Relaxed surfaces of Nb8InNa (Pmma)

Miller indices refer to the conventional cell with roughly a = 4.7 Å, b = 3.3 Å, c = 26.0 Å. A slab's termination, or an adsorbate's site, needn't be the most stable one. Unless it was free, the lattice is the bulk crystal's, which may come from another functional.

A (001) slab (2 In, 2 Na and 16 Nb atoms), relaxed in r2SCAN+rVV10:
20
Lattice="3.2821 0 0 0 4.6757 0 0 0 38.0574" pbc="T T F"
Na 1.641 3.507 7.301
In 0 1.169 8.583
Nb 0 3.507 10.842
Nb 1.641 1.169 10.998
Nb 0 1.169 13.237
Nb 1.641 3.507 13.193
Nb 1.641 1.169 15.525
Nb 0 3.507 15.54
Nb 0 1.169 17.87
Nb 1.641 3.507 17.868
Nb 1.641 1.169 20.189
Nb 0 3.507 20.187
Nb 0 1.169 22.517
Nb 1.641 3.507 22.532
Nb 0 3.507 24.821
Nb 1.641 1.169 24.864
Nb 1.641 3.507 27.059
Nb 0 1.169 27.215
In 0 3.507 29.474
Na 1.641 1.169 30.757

A (101) slab (6 In, 6 Na and 48 Nb atoms), relaxed in r2SCAN+rVV10 with the first 26 atoms held:
60
Lattice="3.2821 0 0 0 25.703 0 0 0 29.284" pbc="T T F"
Nb 0 8.782 11.829
Nb 0 20.666 12.008
Nb 1.641 6.48 12.254
Nb 1.641 18.372 12.432
Nb 0 4.187 12.679
Nb 0 16.07 12.858
Na 1.641 0.789 13.307
Nb 1.641 13.777 13.282
Nb 0 11.502 13.703
In 0 23.329 13.893
Nb 1.641 9.195 14.13
Nb 1.641 20.971 14.329
Nb 0 6.938 14.547
Nb 0 18.765 14.737
Nb 1.641 4.732 14.955
Nb 1.641 16.508 15.154
In 0 2.374 15.391
Nb 0 14.201 15.581
Nb 1.641 11.926 16.002
Na 1.641 24.914 15.977
Nb 0 9.633 16.426
Nb 0 21.516 16.605
Nb 1.641 7.331 16.852
Nb 1.641 19.223 17.03
Nb 0 5.037 17.276
Nb 0 16.921 17.455
Nb 0 19.454 7.639
Nb 1.641 17.358 7.949
Nb 0 15.107 8.354
Na 1.641 25.336 8.354
Nb 1.641 12.897 8.761
In 0 22.408 8.766
Nb 0 10.642 9.182
Nb 1.641 8.393 9.62
Nb 1.641 20.093 9.681
Nb 0 6.119 10.016
Nb 0 17.835 10.217
Nb 1.641 4.013 10.449
In 0 1.535 10.545
Nb 1.641 15.576 10.594
Nb 0 13.324 11.002
Na 1.641 23.839 11.21
Nb 1.641 11.058 11.414
Nb 1.641 14.645 17.87
Na 1.641 1.864 18.074
Nb 0 12.379 18.282
Nb 1.641 10.127 18.69
In 0 24.168 18.739
Nb 1.641 21.69 18.835
Nb 0 7.868 19.067
Nb 0 19.584 19.268
Nb 1.641 5.61 19.603
Nb 1.641 17.31 19.664
Nb 0 15.061 20.102
In 0 3.295 20.518
Nb 1.641 12.806 20.523
Na 1.641 0.367 20.93
Nb 0 10.596 20.93
Nb 1.641 8.345 21.335
Nb 0 6.249 21.645

A (100) slab (6 In, 6 Na and 48 Nb atoms), relaxed in r2SCAN+rVV10 with the first 20 atoms held:
60
Lattice="3.2821 0 0 0 25.2742 0 0 0 26.5092" pbc="T T F"
Na 1.641 1.018 12.086
Nb 0 4.474 12.086
Nb 1.641 6.807 12.086
Nb 0 9.147 12.086
Nb 1.641 11.48 12.086
Nb 0 13.794 12.086
Nb 1.641 16.14 12.086
Nb 0 18.435 12.086
Nb 1.641 20.678 12.086
In 0 23.076 12.086
In 0 2.199 14.424
Nb 1.641 4.596 14.424
Nb 0 6.839 14.424
Nb 1.641 9.134 14.424
Nb 0 11.481 14.424
Nb 1.641 13.794 14.424
Nb 0 16.127 14.424
Nb 1.641 18.468 14.424
Nb 0 20.8 14.424
Na 1.641 24.256 14.424
Na 1.641 0.627 6.876
In 0 22.84 6.962
Nb 1.641 6.921 7.512
Nb 0 9.221 7.486
Nb 1.641 11.476 7.475
Nb 0 13.761 7.473
Nb 1.641 16.031 7.483
Nb 0 18.281 7.467
Nb 1.641 20.425 7.472
Nb 0 4.781 7.622
In 0 2.089 9.343
Na 1.641 24.088 9.53
Nb 1.641 4.56 9.734
Nb 0 20.7 9.655
Nb 0 6.901 9.813
Nb 1.641 9.194 9.768
Nb 0 11.482 9.758
Nb 1.641 13.777 9.757
Nb 0 16.07 9.764
Nb 1.641 18.379 9.769
Nb 1.641 6.896 16.74
Nb 0 9.204 16.745
Nb 1.641 16.08 16.741
Nb 0 18.373 16.696
Nb 1.641 11.497 16.752
Nb 0 13.792 16.751
Nb 1.641 20.714 16.775
Nb 0 4.574 16.854
Na 1.641 1.186 16.979
In 0 23.185 17.166
Nb 0 20.494 18.887
Nb 1.641 4.849 19.037
Nb 0 6.993 19.042
Nb 1.641 9.243 19.026
Nb 0 11.513 19.036
Nb 1.641 13.798 19.034
Nb 0 16.053 19.023
Nb 1.641 18.354 18.997
In 0 2.434 19.547
Na 1.641 24.647 19.633

A (113) slab (10 In, 10 Na and 80 Nb atoms), relaxed in r2SCAN+rVV10 with the first 37 atoms held:
100
Lattice="5.7126 0 0 -0.0557 26.5279 0 0 0 27.3217" pbc="T T F"
Nb 0.901 15.386 11.385
Nb 3.757 15.387 11.385
In 2.787 25.045 11.645
In 0.929 3.115 11.701
Nb 2.815 12.774 11.962
Nb 5.671 12.773 11.962
Na 5.643 26.17 12.004
Nb 1.844 22.353 12.197
Nb 4.7 22.469 12.234
Nb 1.872 10.131 12.529
Nb 4.728 10.143 12.533
Nb 0.901 19.808 12.795
Nb 3.757 19.839 12.805
Nb 0.929 7.536 13.111
Nb 3.785 7.505 13.101
Nb 2.815 17.201 13.373
Nb 5.671 17.213 13.377
Nb 2.842 4.875 13.672
Nb 5.699 4.991 13.709
Na 1.9 1.174 13.902
Nb 1.872 14.571 13.944
Nb 4.728 14.57 13.944
In 0.901 24.229 14.205
In 4.756 2.299 14.261
Nb 0.929 11.958 14.521
Nb 3.785 11.957 14.521
Na 3.757 25.354 14.563
Nb -0.042 21.537 14.756
Nb 2.815 21.653 14.793
Nb -0.014 9.315 15.088
Nb 2.842 9.327 15.092
Nb 1.872 19.023 15.364
Nb 4.728 18.992 15.354
Nb 1.9 6.689 15.661
Nb 4.756 6.72 15.671
Nb 0.929 16.385 15.933
Nb 3.785 16.397 15.937
Nb 2.74 11.698 7.609
Nb 5.605 11.695 7.588
Nb 4.667 21.121 7.864
Nb 1.792 21.179 7.867
Nb 1.852 9.227 8.055
Nb 4.72 9.241 8.051
Na 5.416 3.258 8.167
Nb 0.879 18.674 8.293
Nb 3.74 18.672 8.299
Nb 3.84 6.72 8.669
Nb 0.98 6.707 8.753
Nb 0.03 16.207 8.812
Nb 2.882 16.211 8.818
Na 1.972 0.446 8.886
In 2.578 4.041 9.01
In 4.798 25.521 9.163
Nb 1.821 13.599 9.362
Nb 4.678 13.603 9.363
Nb 3.633 22.931 9.617
Nb 0.79 22.992 9.69
Nb 0.88 11.01 10.01
Nb 3.738 11.005 10.018
Nb 2.759 20.494 10.274
Nb 5.617 20.497 10.294
Nb 2.849 8.384 10.577
Nb 5.685 8.398 10.593
Nb 4.705 17.94 10.846
Nb 1.846 17.943 10.853
Nb 4.712 5.717 11.047
Na 3.783 2.019 11.147
Nb 1.859 5.818 11.171
Nb 1.031 4.076 16.24
Nb 3.887 4.2 16.242
Na 0.028 0.264 16.464
Nb 2.828 13.772 16.47
Nb 5.68 13.77 16.473
In 4.826 23.412 16.907
Nb 1.914 11.157 17.041
Nb 4.772 11.165 17.036
In 2.988 1.592 17.186
Nb 3.856 20.698 17.252
Na 1.954 24.47 17.3
Nb 1.003 20.81 17.386
Nb 0.942 8.564 17.668
Nb 3.797 8.572 17.662
Nb 0.014 18.06 17.875
Nb 2.835 18.091 17.922
Nb 2.841 6.061 18.27
Nb 5.698 6.08 18.263
Nb 1.794 15.444 18.508
Nb 4.65 15.437 18.507
Nb 4.841 3.718 18.68
Nb 1.904 3.841 18.783
Nb 0.937 12.968 19.009
Nb 3.796 12.977 19.008
In 0.791 1.204 19.274
Nb -0.018 10.479 19.441
Nb 2.848 10.486 19.443
In 3.062 22.404 19.428
Nb 4.805 19.875 19.518
Na 3.736 25.928 19.566
Nb 1.799 19.689 19.654
Na 0.241 23.027 20.281

A (113) slab (10 In, 10 Na and 80 Nb atoms), relaxed in r2SCAN+rVV10 with the first 38 atoms held:
100
Lattice="5.7126 0 0 -0.0557 26.5279 0 0 0 27.3203" pbc="T T F"
Na 1.872 0.458 11.431
Nb 1.844 13.589 11.389
Nb 4.7 13.59 11.389
Nb 3.73 23.169 11.624
Nb 0.873 23.285 11.661
Nb 3.757 10.947 11.956
Nb 0.901 10.959 11.96
Nb 2.787 20.624 12.222
Nb 5.643 20.655 12.232
Nb 5.671 8.321 12.529
Nb 2.815 8.352 12.539
Nb 1.844 18.029 12.805
Nb 4.7 18.017 12.801
Nb 4.728 5.691 13.1
Nb 1.872 5.807 13.137
Na 3.785 1.99 13.33
Nb 0.901 15.386 13.372
Nb 3.757 15.387 13.372
In 2.787 25.045 13.632
In 0.929 3.115 13.688
Nb 2.815 12.774 13.949
Nb 5.671 12.773 13.948
Na 5.643 26.17 13.991
Nb 1.844 22.353 14.183
Nb 4.7 22.469 14.22
Nb 1.872 10.131 14.516
Nb 4.728 10.143 14.519
Nb 0.901 19.808 14.782
Nb 3.757 19.839 14.792
Nb 0.929 7.536 15.098
Nb 3.785 7.505 15.088
Nb 2.815 17.201 15.36
Nb 5.671 17.213 15.364
Nb 2.842 4.875 15.659
Nb 5.699 4.991 15.696
Na 1.9 1.174 15.889
Nb 1.872 14.571 15.931
Nb 4.728 14.57 15.931
Na 1.583 4.106 7.632
Nb 3.763 9.942 7.635
Nb 0.944 10.051 7.666
Nb 2.764 19.338 7.829
Nb 5.634 19.375 7.857
Nb 5.609 7.513 8.125
Na 3.847 1.369 8.267
Nb 2.763 7.468 8.258
Nb 1.839 16.921 8.293
Nb 4.695 16.923 8.297
In 4.473 4.826 8.476
In 0.991 26.341 8.522
Nb 0.983 14.468 8.819
Nb 3.836 14.475 8.815
Nb 0.083 23.648 9.096
Nb 2.667 23.911 9.323
Nb 5.652 11.847 9.395
Nb 2.789 11.854 9.371
Nb 1.795 21.294 9.643
Nb 4.661 21.317 9.65
Nb 1.834 9.215 10.038
Nb 4.706 9.208 10.01
Nb 0.85 18.757 10.281
Nb 3.708 18.785 10.273
Nb 0.821 6.476 10.502
Na 5.569 2.784 10.62
Nb 3.695 6.595 10.622
Nb 5.653 16.175 10.848
In 4.635 25.84 10.77
Nb 2.796 16.172 10.857
In 2.686 3.904 11.005
In 1.03 24.257 16.315
Nb 0.919 11.988 16.463
Nb 3.775 11.985 16.472
In 4.793 2.32 16.55
Nb 0.02 21.565 16.699
Na 3.859 25.376 16.7
Nb 2.894 21.684 16.818
Nb 0.008 9.375 17.047
Nb 2.865 9.403 17.039
Nb 1.882 18.945 17.282
Nb 4.722 18.952 17.311
Nb 4.767 6.843 17.67
Nb 1.921 6.866 17.678
Nb 0.927 16.306 17.949
Nb 3.776 16.313 17.926
Nb 1.049 4.249 17.997
Nb 3.632 4.512 18.225
Nb 2.732 13.692 18.501
Nb 5.592 13.685 18.505
In 2.725 1.819 18.799
In 4.955 23.334 18.844
Nb 1.877 11.24 19.028
Nb 4.734 11.237 19.024
Na 5.637 0.263 19.054
Nb 0.952 20.692 19.062
Nb 3.819 20.647 19.195
Nb 0.951 8.822 19.491
Nb 3.794 8.785 19.464
Nb 2.772 18.109 19.654
Nb 5.666 18.219 19.685
Na 2.133 24.054 19.688

A (011) slab (8 In, 8 Na and 64 Nb atoms), relaxed in r2SCAN+rVV10 with the first 32 atoms held:
80
Lattice="4.6757 0 0 0 25.4864 0 0 0 28.5914" pbc="T T F"
Nb 3.507 11.385 11.86
Na 3.507 24.265 11.878
Na 1.169 0.799 12.14
Nb 1.169 13.679 12.158
Nb 3.507 15.993 12.458
Nb 3.507 4.346 12.601
Nb 1.169 18.281 12.756
Nb 1.169 6.539 12.886
Nb 3.507 20.627 13.06
Nb 3.507 8.847 13.185
In 1.169 22.884 13.353
Nb 1.169 11.173 13.487
Nb 3.507 13.468 13.785
In 3.507 1.758 13.919
Nb 1.169 15.794 14.087
Nb 1.169 4.014 14.213
Nb 3.507 18.102 14.387
Nb 3.507 6.36 14.517
Nb 1.169 20.295 14.672
Nb 1.169 8.648 14.814
Nb 3.507 10.962 15.115
Na 3.507 23.842 15.133
Na 1.169 0.376 15.395
Nb 1.169 13.256 15.413
Nb 3.507 15.57 15.713
Nb 3.507 3.923 15.856
Nb 1.169 17.859 16.01
Nb 1.169 6.116 16.14
Nb 3.507 20.204 16.315
Nb 3.507 8.424 16.44
In 1.169 22.461 16.608
Nb 1.169 10.75 16.742
In 3.507 4.471 6.392
Nb 1.169 5.482 7.74
Nb 3.507 7.196 8.106
Na 1.169 2.277 8.194
Nb 1.169 9.486 8.452
Na 3.507 24.047 8.541
In 1.169 21.827 8.596
Nb 3.507 11.798 8.793
Nb 1.169 14.143 9.1
Nb 3.507 4.722 9.31
Nb 3.507 16.453 9.378
Nb 1.169 18.842 9.636
Nb 1.169 7.059 9.704
Nb 3.507 20.651 9.806
Nb 3.507 9.328 9.914
Nb 1.169 11.615 10.202
Nb 3.507 13.92 10.508
In 3.507 2.121 10.608
Nb 1.169 16.221 10.809
Nb 1.169 4.484 10.891
Nb 3.507 18.471 11.182
Nb 3.507 6.781 11.258
Nb 1.169 20.843 11.423
Nb 1.169 9.109 11.542
Nb 3.507 13.053 17.096
In 3.507 1.359 17.356
Nb 1.169 15.317 17.405
Nb 1.169 3.595 17.457
Nb 3.507 17.616 17.627
Nb 3.507 5.961 17.752
Nb 1.169 19.854 17.896
Nb 1.169 8.214 18.098
Nb 3.507 10.513 18.379
Na 3.507 23.668 18.509
Nb 1.169 12.808 18.719
Nb 3.507 3.722 18.965
Nb 3.507 15.111 19.049
Nb 1.169 5.623 19.213
Nb 1.169 17.384 19.242
Nb 3.507 8.058 19.541
Nb 3.507 19.746 19.467
Na 1.169 0.776 19.567
Nb 1.169 10.301 19.817
In 1.169 22.042 19.905
Nb 3.507 12.606 20.145
Nb 1.169 14.883 20.461
Nb 3.507 17.331 20.712
Nb 1.169 19.327 20.902
